Relaxed structures from a DFT study of Ru(C2H5) adsorbed on Ru(0001)

They can include metastable forms and reference structures, such as a clean host or a free molecule. Learned potentials proposed many of the starting structures, and made any amorphous part.

A slab (C2H5Ru65), relaxed in rev-vdW-DF2 with the first 32 atoms held:
72
Lattice="10.8425 0 0 -5.4212 9.3898 0 0 0 25" pbc="T T F"
Ru 0 1.565 6
Ru 2.711 1.565 6
Ru 5.421 1.565 6
Ru 8.132 1.565 6
Ru -1.355 3.912 6
Ru 1.355 3.912 6
Ru 4.066 3.912 6
Ru 6.777 3.912 6
Ru -2.711 6.26 6
Ru 0 6.26 6
Ru 2.711 6.26 6
Ru 5.421 6.26 6
Ru -4.066 8.607 6
Ru -1.355 8.607 6
Ru 1.355 8.607 6
Ru 4.066 8.607 6
Ru 1.355 0.783 8.138
Ru 4.066 0.783 8.138
Ru 6.777 0.783 8.138
Ru 9.487 0.783 8.138
Ru 0 3.13 8.138
Ru 2.711 3.13 8.138
Ru 5.421 3.13 8.138
Ru 8.132 3.13 8.138
Ru -1.355 5.477 8.138
Ru 1.355 5.477 8.138
Ru 4.066 5.477 8.138
Ru 6.777 5.477 8.138
Ru -2.711 7.825 8.138
Ru 0 7.825 8.138
Ru 2.711 7.825 8.138
Ru 5.421 7.825 8.138
Ru 0.001 1.565 10.278
Ru 2.715 1.563 10.263
Ru 5.426 1.563 10.262
Ru 8.143 1.566 10.277
Ru -1.35 3.902 10.277
Ru 1.362 3.908 10.266
Ru 4.069 3.908 10.266
Ru 6.784 3.908 10.265
Ru -2.707 6.257 10.262
Ru 0.001 6.257 10.264
Ru 2.713 6.258 10.265
Ru 5.426 6.259 10.266
Ru -4.062 8.604 10.264
Ru -1.35 8.604 10.272
Ru 1.358 8.608 10.265
Ru 4.073 8.604 10.267
Ru 1.347 0.787 12.341
Ru 6.793 0.795 12.34
Ru 9.488 0.773 12.333
Ru 0.009 3.134 12.333
Ru 2.716 3.128 12.336
Ru 5.42 3.134 12.333
Ru 8.131 3.13 12.334
Ru -1.358 5.457 12.34
Ru 1.354 5.48 12.334
Ru 4.069 5.476 12.326
Ru 6.773 5.477 12.333
Ru 2.708 7.825 12.334
Ru 5.425 7.821 12.336
Ru 4.073 0.91 12.387
Ru -2.816 7.757 12.387
Ru 0.107 7.763 12.386
Ru -1.339 8.6 14.085
C -1.234 8.556 16.133
H 5.606 0.816 16.344
H 0.942 8.597 16.314
H -1.356 7.49 16.397
H -2.134 9.112 16.457
C 0.062 9.159 16.657
H 0.076 9.147 17.762

A slab (C2H5Ru65), relaxed in rev-vdW-DF2 with the first 32 atoms held:
72
Lattice="10.8425 0 0 -5.4212 9.3898 0 0 0 25" pbc="T T F"
Ru 0 1.565 6
Ru 2.711 1.565 6
Ru 5.421 1.565 6
Ru 8.132 1.565 6
Ru -1.355 3.912 6
Ru 1.355 3.912 6
Ru 4.066 3.912 6
Ru 6.777 3.912 6
Ru -2.711 6.26 6
Ru 0 6.26 6
Ru 2.711 6.26 6
Ru 5.421 6.26 6
Ru -4.066 8.607 6
Ru -1.355 8.607 6
Ru 1.355 8.607 6
Ru 4.066 8.607 6
Ru 1.355 0.783 8.138
Ru 4.066 0.783 8.138
Ru 6.777 0.783 8.138
Ru 9.487 0.783 8.138
Ru 0 3.13 8.138
Ru 2.711 3.13 8.138
Ru 5.421 3.13 8.138
Ru 8.132 3.13 8.138
Ru -1.355 5.477 8.138
Ru 1.355 5.477 8.138
Ru 4.066 5.477 8.138
Ru 6.777 5.477 8.138
Ru -2.711 7.825 8.138
Ru 0 7.825 8.138
Ru 2.711 7.825 8.138
Ru 5.421 7.825 8.138
Ru -1.364 3.914 10.25
Ru 0.008 1.562 10.278
Ru 2.71 1.565 10.269
Ru 5.43 1.562 10.268
Ru 8.14 1.56 10.271
Ru 1.361 3.906 10.265
Ru 4.069 3.908 10.28
Ru 6.775 3.909 10.28
Ru 5.422 6.247 10.28
Ru -2.702 6.257 10.265
Ru 0.002 6.256 10.265
Ru 2.718 6.259 10.266
Ru -4.065 8.59 10.25
Ru -1.351 8.603 10.264
Ru 1.362 8.606 10.267
Ru 4.072 8.607 10.267
Ru 4.067 0.779 12.331
Ru 6.801 0.778 12.334
Ru 5.412 3.118 12.334
Ru 8.121 3.137 12.334
Ru -1.35 5.473 12.335
Ru 1.356 5.484 12.332
Ru 4.058 5.471 12.335
Ru 6.783 5.48 12.333
Ru -2.715 7.829 12.332
Ru 0.007 7.825 12.325
Ru 2.719 7.846 12.332
Ru 5.424 7.8 12.332
Ru 1.472 0.7 12.381
Ru 9.4 0.729 12.383
Ru 2.706 3.127 12.362
Ru -0.012 3.278 12.381
Ru 0.224 1.698 14.124
C 9.848 0.973 15.638
H 4.288 9.278 15.616
H 8.895 1.509 15.701
H 0.989 1.968 15.904
C 0.114 1.485 16.512
H 0.645 0.701 17.067
H -0.176 2.312 17.172

A slab (C2H5Ru65), relaxed in rev-vdW-DF2 with the first 32 atoms held:
72
Lattice="10.8425 0 0 -5.4212 9.3898 0 0 0 25" pbc="T T F"
Ru 0 1.565 6
Ru 2.711 1.565 6
Ru 5.421 1.565 6
Ru 8.132 1.565 6
Ru -1.355 3.912 6
Ru 1.355 3.912 6
Ru 4.066 3.912 6
Ru 6.777 3.912 6
Ru -2.711 6.26 6
Ru 0 6.26 6
Ru 2.711 6.26 6
Ru 5.421 6.26 6
Ru -4.066 8.607 6
Ru -1.355 8.607 6
Ru 1.355 8.607 6
Ru 4.066 8.607 6
Ru 1.355 0.783 8.138
Ru 4.066 0.783 8.138
Ru 6.777 0.783 8.138
Ru 9.487 0.783 8.138
Ru 0 3.13 8.138
Ru 2.711 3.13 8.138
Ru 5.421 3.13 8.138
Ru 8.132 3.13 8.138
Ru -1.355 5.477 8.138
Ru 1.355 5.477 8.138
Ru 4.066 5.477 8.138
Ru 6.777 5.477 8.138
Ru -2.711 7.825 8.138
Ru 0 7.825 8.138
Ru 2.711 7.825 8.138
Ru 5.421 7.825 8.138
Ru 0.006 1.562 10.272
Ru 2.713 1.565 10.266
Ru 5.428 1.562 10.267
Ru 8.136 1.562 10.264
Ru -1.351 3.911 10.263
Ru 1.36 3.911 10.26
Ru 4.077 3.913 10.277
Ru 6.777 3.912 10.278
Ru 5.426 6.25 10.277
Ru -2.705 6.255 10.267
Ru 0.003 6.256 10.266
Ru 2.718 6.256 10.265
Ru -4.065 8.605 10.266
Ru -1.352 8.605 10.265
Ru 1.36 8.607 10.266
Ru 4.07 8.604 10.261
Ru 4.063 0.783 12.334
Ru 6.778 0.779 12.337
Ru 2.727 3.142 12.34
Ru 5.423 3.121 12.333
Ru 8.124 3.135 12.341
Ru -1.352 5.478 12.337
Ru 1.353 5.479 12.333
Ru 4.065 5.478 12.334
Ru 6.785 5.481 12.333
Ru -2.712 7.827 12.334
Ru 0.003 7.823 12.326
Ru 2.708 7.827 12.333
Ru 5.419 7.805 12.34
Ru 1.461 0.722 12.386
Ru 9.379 0.714 12.387
Ru 0.006 3.258 12.386
Ru -0.004 1.571 14.084
C -0.007 1.59 16.136
H 0.019 0.523 16.425
H 8.68 1.864 16.372
H 0.955 2.061 16.412
H -1.235 3.383 16.365
C -1.218 2.331 16.686
H -1.205 2.328 17.791

A slab (C2H5Ru65), relaxed in rev-vdW-DF2 with the first 32 atoms held:
72
Lattice="10.8425 0 0 -5.4212 9.3898 0 0 0 25" pbc="T T F"
Ru 0 1.565 6
Ru 2.711 1.565 6
Ru 5.421 1.565 6
Ru 8.132 1.565 6
Ru -1.355 3.912 6
Ru 1.355 3.912 6
Ru 4.066 3.912 6
Ru 6.777 3.912 6
Ru -2.711 6.26 6
Ru 0 6.26 6
Ru 2.711 6.26 6
Ru 5.421 6.26 6
Ru -4.066 8.607 6
Ru -1.355 8.607 6
Ru 1.355 8.607 6
Ru 4.066 8.607 6
Ru 1.355 0.783 8.138
Ru 4.066 0.783 8.138
Ru 6.777 0.783 8.138
Ru 9.487 0.783 8.138
Ru 0 3.13 8.138
Ru 2.711 3.13 8.138
Ru 5.421 3.13 8.138
Ru 8.132 3.13 8.138
Ru -1.355 5.477 8.138
Ru 1.355 5.477 8.138
Ru 4.066 5.477 8.138
Ru 6.777 5.477 8.138
Ru -2.711 7.825 8.138
Ru 0 7.825 8.138
Ru 2.711 7.825 8.138
Ru 5.421 7.825 8.138
Ru 0.007 1.558 10.265
Ru 2.716 1.561 10.279
Ru 5.427 1.557 10.266
Ru 8.136 1.561 10.267
Ru -1.35 3.912 10.266
Ru 1.361 3.911 10.267
Ru 4.067 3.915 10.272
Ru 6.78 3.911 10.266
Ru -2.704 6.252 10.269
Ru -0.003 6.263 10.251
Ru 2.717 6.257 10.273
Ru 5.433 6.265 10.251
Ru -4.055 8.611 10.28
Ru -1.353 8.608 10.281
Ru 1.361 8.604 10.269
Ru 4.071 8.604 10.266
Ru 1.356 0.788 12.335
Ru 4.074 0.79 12.333
Ru 6.787 0.77 12.335
Ru 9.478 0.773 12.332
Ru -0.009 3.119 12.334
Ru 5.427 3.122 12.334
Ru 8.135 3.127 12.325
Ru -1.346 5.474 12.338
Ru 6.767 5.478 12.335
Ru -2.71 7.814 12.333
Ru -0.006 7.831 12.337
Ru 5.438 7.834 12.335
Ru 2.709 3.129 12.358
Ru 1.242 5.407 12.382
Ru 4.177 5.414 12.38
Ru 2.715 7.942 12.37
Ru 2.707 6.007 14.125
H 2.699 7.485 15.363
C 2.735 5.39 16.104
H 3.659 4.853 16.343
H 1.832 4.823 16.356
C 2.713 6.858 16.365
H 3.617 7.253 16.846
H 1.802 7.224 16.855
